Relaxed surfaces of MoDy5B6O18 (P-1)

Miller indices refer to the conventional cell with roughly a = 8.5 Å, b = 8.6 Å, c = 6.2 Å, alpha = 103.3°, beta = 62.4°, gamma = 119.8°. A slab's termination, or an adsorbate's site, needn't be the most stable one. Unless it was free, the lattice is the bulk crystal's, which may come from another functional.

A (11-1) slab with O added as an adsorbate (B18Dy15Mo3O55, net moment 7 μB), relaxed in r2SCAN with the first 30 atoms held:
91
Lattice="9.3174 0 0 -1.5031 12.5412 0 0 0 23.1503" pbc="T T F"
O 1.839 0.31 6.504
O 0.639 4.488 6.702
O 2.501 8.854 6.668
O 7.498 0.324 6.756
O 4.9 3.676 6.775
O 7.255 8.409 6.857
O 3.678 11.007 6.958
O 5.7 6.481 7.064
O -1.044 10.906 7.12
B 2.691 10.089 7.204
B 6.156 7.764 7.324
B -0.549 12.174 7.311
B 6.978 1.388 7.405
Dy 0.691 2.445 7.379
O 7.627 2.633 7.401
Mo 6.635 4.559 7.421
B 0.276 5.593 7.383
O 1.033 6.767 7.412
Dy 0.055 8.854 7.396
Dy 5.998 10.778 7.355
B 3.785 3.696 7.533
Dy 3.39 6.985 7.532
Dy 3.822 0.33 7.579
O 2.992 2.565 7.755
O 8.403 5.609 8.139
O 5.251 8.543 8.083
O 1.655 10.505 8.074
O 5.816 1.238 8.193
O 3.387 4.85 8.233
O 0.559 0.405 8.401
O 6.145 4.282 9.353
O 0.652 3.259 9.474
O -0.549 8.444 9.503
O 6.11 11.517 9.506
O 3.129 7.603 9.609
O 3.256 0.109 9.666
O 4.066 10.428 9.994
Dy 2.595 4.126 10.192
B 5.635 5.286 10.166
O 6.236 6.509 10.193
O -0.459 10.712 10.222
B 4.878 11.52 10.205
O 8.307 1.743 10.272
Dy 5.999 2.163 10.253
B 8.913 3.007 10.324
Dy 8.481 6.123 10.346
B -1.072 9.461 10.273
Mo 7.811 12.53 10.28
B 2.873 1.133 10.487
O 1.449 6.116 10.461
B 2.09 7.312 10.452
Dy 5.114 8.466 10.488
Dy 1.861 10.574 10.464
O 3.69 2.204 10.655
O 4.595 4.929 10.97
O 4.511 12.53 11.022
O 1.645 1.081 11.139
O 8.411 3.965 11.149
O 7.155 9.248 11.077
O 1.691 8.369 11.284
O 7.359 12.03 12.089
O 6.144 2.304 12.328
O 4.248 7.457 12.329
O 2.447 4.079 12.512
O -0.592 6.99 12.532
O 2.013 11.444 12.516
O 4.801 9.671 12.738
B 3.964 8.629 13.002
Dy 4.361 5.389 13.103
B 8.418 0.234 13.218
Dy 5.484 0.392 13.248
O 6.808 5.636 13.156
Mo 1.102 7.97 13.163
O 0.261 9.858 13.17
Dy 6.978 10 13.198
B 0.827 11.201 13.222
Dy 1.751 1.834 13.335
B 1.495 4.739 13.331
B 7.47 6.846 13.255
O 8.827 1.503 13.434
Dy 7.502 3.383 13.55
O 1.816 6.078 13.585
O 0.522 3.959 13.848
O 2.804 8.662 13.772
O 0.154 12.18 13.84
O 7.034 7.947 13.893
O 6.001 12.042 13.916
O 3.854 1.778 14.134
B 4.911 2.595 14.59
O 4.865 3.956 14.584
O 6.108 1.958 14.835

A (11-1) slab with O added as an adsorbate (B18Dy15Mo3O55, net moment 7 μB), relaxed in r2SCAN with the first 30 atoms held:
91
Lattice="9.3174 0 0 -1.5031 12.5412 0 0 0 23.1503" pbc="T T F"
O 1.839 0.31 6.504
O 0.639 4.488 6.702
O 2.501 8.854 6.668
O 7.498 0.324 6.756
O 4.9 3.676 6.775
O 7.255 8.409 6.857
O 3.678 11.007 6.958
O 5.7 6.481 7.064
O -1.044 10.906 7.12
B 2.691 10.089 7.204
B 6.156 7.764 7.324
B -0.549 12.174 7.311
B 6.978 1.388 7.405
Dy 0.691 2.445 7.379
O 7.627 2.633 7.401
Mo 6.635 4.559 7.421
B 0.276 5.593 7.383
O 1.033 6.767 7.412
Dy 0.055 8.854 7.396
Dy 5.998 10.778 7.355
B 3.785 3.696 7.533
Dy 3.39 6.985 7.532
Dy 3.822 0.33 7.579
O 2.992 2.565 7.755
O 8.403 5.609 8.139
O 5.251 8.543 8.083
O 1.655 10.505 8.074
O 5.816 1.238 8.193
O 3.387 4.85 8.233
O 0.559 0.405 8.401
O 6.07 4.201 9.351
O 0.647 3.308 9.501
O -0.588 8.492 9.505
O 6.091 11.434 9.488
O 3.186 7.545 9.631
O 3.32 0.077 9.693
O 4.048 10.339 10.044
B 5.67 5.261 10.148
O 6.31 6.462 10.13
Dy 6.012 2.056 10.248
Dy 2.636 4.107 10.187
B 4.881 11.418 10.166
Mo 9.315 0.01 10.323
B 8.882 3.084 10.311
Dy -0.729 6.3 10.324
B -1.092 9.492 10.334
O -0.451 10.705 10.316
O 8.258 1.863 10.353
Dy 5.175 8.419 10.41
Dy 1.792 10.429 10.409
B 2.941 1.113 10.492
O 1.515 6.062 10.465
B 2.131 7.293 10.497
O 3.77 2.195 10.642
O 4.627 5.011 11.006
O 4.513 12.457 10.972
O 8.365 4.095 11.117
O 7.142 9.26 11.143
O 1.719 1.111 11.154
O 1.687 8.307 11.299
O 7.252 12.163 12.25
O 4.429 7.735 12.402
O -0.546 7.032 12.546
O 2.001 11.308 12.454
O 6.153 2.058 12.573
O 2.573 4.019 12.57
O 4.768 10.017 12.979
Dy 4.439 5.588 13.081
O 6.814 5.802 13.139
B 3.998 8.868 13.09
Dy 3.981 12.25 13.077
Dy 7.764 3.713 13.233
B 7.523 6.998 13.236
O 0.197 9.891 13.229
B 0.842 11.148 13.235
B 8.363 0.402 13.334
Dy 1.831 1.759 13.28
B 1.647 4.83 13.258
Dy 7.084 10.131 13.275
B 5.124 2.488 13.442
O 2.108 6.138 13.43
O 8.875 1.667 13.524
Mo 1.083 7.975 13.511
O 4.135 1.573 13.703
O 0.538 4.231 13.74
O 2.83 8.855 13.792
O 7.067 8.08 13.88
O 0.308 12.205 13.879
O 5.321 3.729 13.963
O 5.968 12.277 14.14
O 0.538 7.775 15.065
